Relaxed structures: P63/mmc Ti2GaC(0001) on P63/mmc V2GaC(0001)

1 cell of Ti2GaC(0001) on 1 of V2GaC(0001), with [1-210] along [11-20]; the film is strained by −5.0% and −5.0% in the plane and +2.7% along its normal. The learned potential PET-MAD placed the film on the substrate, for up to three pairs of terminations. DFT then relaxed up to 6 Å on each side of the interface, with the rest of the substrate held and the rest of the film rigid, and the same atoms of each slab alone.

The interface (4 C, 4 Ga, 4 Ti and 4 V atoms), relaxed in r2SCAN+rVV10:
16
Lattice="2.912 0 0 -1.456 2.5219 0 0 0 38.4" pbc="T T F"
Ga 0.001 1.687 6.986
V 1.456 0.843 9.071
C -0.002 0.003 10.172
V -0.001 1.684 11.274
Ga 1.428 0.819 13.36
V -0.058 1.64 15.447
C 1.39 2.474 16.567
V 1.387 0.786 17.68
Ti 0.283 1.838 20.006
C 0.272 0.153 21.25
Ti 1.727 0.992 22.415
Ga 0.262 1.82 24.658
Ti 1.717 0.98 26.864
C 0.262 0.138 28.048
Ti 0.262 1.82 29.238
Ga 1.72 0.982 31.439

The strained slab of P63/mmc Ti2GaC(0001) alone (2 C, 2 Ga and 4 Ti atoms), relaxed in r2SCAN+rVV10:
8
Lattice="2.912 0 0 -1.456 2.5219 0 0 0 25.6" pbc="T T F"
Ti 0.072 1.673 7.095
C -1.382 2.512 8.279
Ti 1.53 0.831 9.47
Ga 0.073 1.672 11.699
Ti 1.528 0.832 13.906
C -1.383 2.512 15.089
Ti 0.072 1.672 16.279
Ga 1.531 0.834 18.48

The interface (4 C, 4 Ga, 4 Ti and 4 V atoms), relaxed in r2SCAN+rVV10:
16
Lattice="2.912 0 0 -1.456 2.5219 0 0 0 38.4" pbc="T T F"
Ga 0.001 1.687 7.146
V 1.456 0.843 9.231
C -0.002 0.003 10.332
V -0.001 1.684 11.434
Ga 1.459 0.841 13.514
V 0.004 1.682 15.604
C 0.004 0.001 16.708
V 1.462 0.841 17.798
Ga 0.006 1.681 19.901
Ti 1.457 0.843 22.115
C 0.001 0.002 23.301
Ti 0 1.683 24.477
Ga 1.453 0.843 26.715
Ti 0 1.686 28.918
C 0.002 0.003 30.101
Ti 1.456 0.843 31.293

The strained slab of P63/mmc Ti2GaC(0001) alone (2 C, 2 Ga and 4 Ti atoms), relaxed in r2SCAN+rVV10:
8
Lattice="2.912 0 0 -1.456 2.5219 0 0 0 25.6" pbc="T T F"
Ga 0.008 1.678 7.094
Ti 1.458 0.841 9.301
C 0.001 0.001 10.495
Ti 0 1.683 11.666
Ga 1.455 0.842 13.902
Ti 0.001 1.685 16.105
C 0.003 0.002 17.288
Ti 1.457 0.841 18.48

The interface (4 C, 4 Ga, 4 Ti and 4 V atoms), relaxed in r2SCAN+rVV10:
16
Lattice="2.912 0 0 -1.456 2.5219 0 0 0 38.4" pbc="T T F"
V -0.001 1.68 7.116
C 0.001 0 8.157
V 1.458 0.841 9.259
Ga 0 1.681 11.357
V 1.456 0.839 13.437
C 1.455 2.521 14.54
V -0.004 1.682 15.63
Ga 1.455 0.838 17.735
Ti 0.005 1.675 19.946
C -1.452 2.516 21.134
Ti 1.461 0.835 22.309
Ga 0.008 1.673 24.546
Ti 1.463 0.833 26.753
C -1.448 2.513 27.936
Ti 0.007 1.673 29.126
Ga 1.466 0.835 31.327
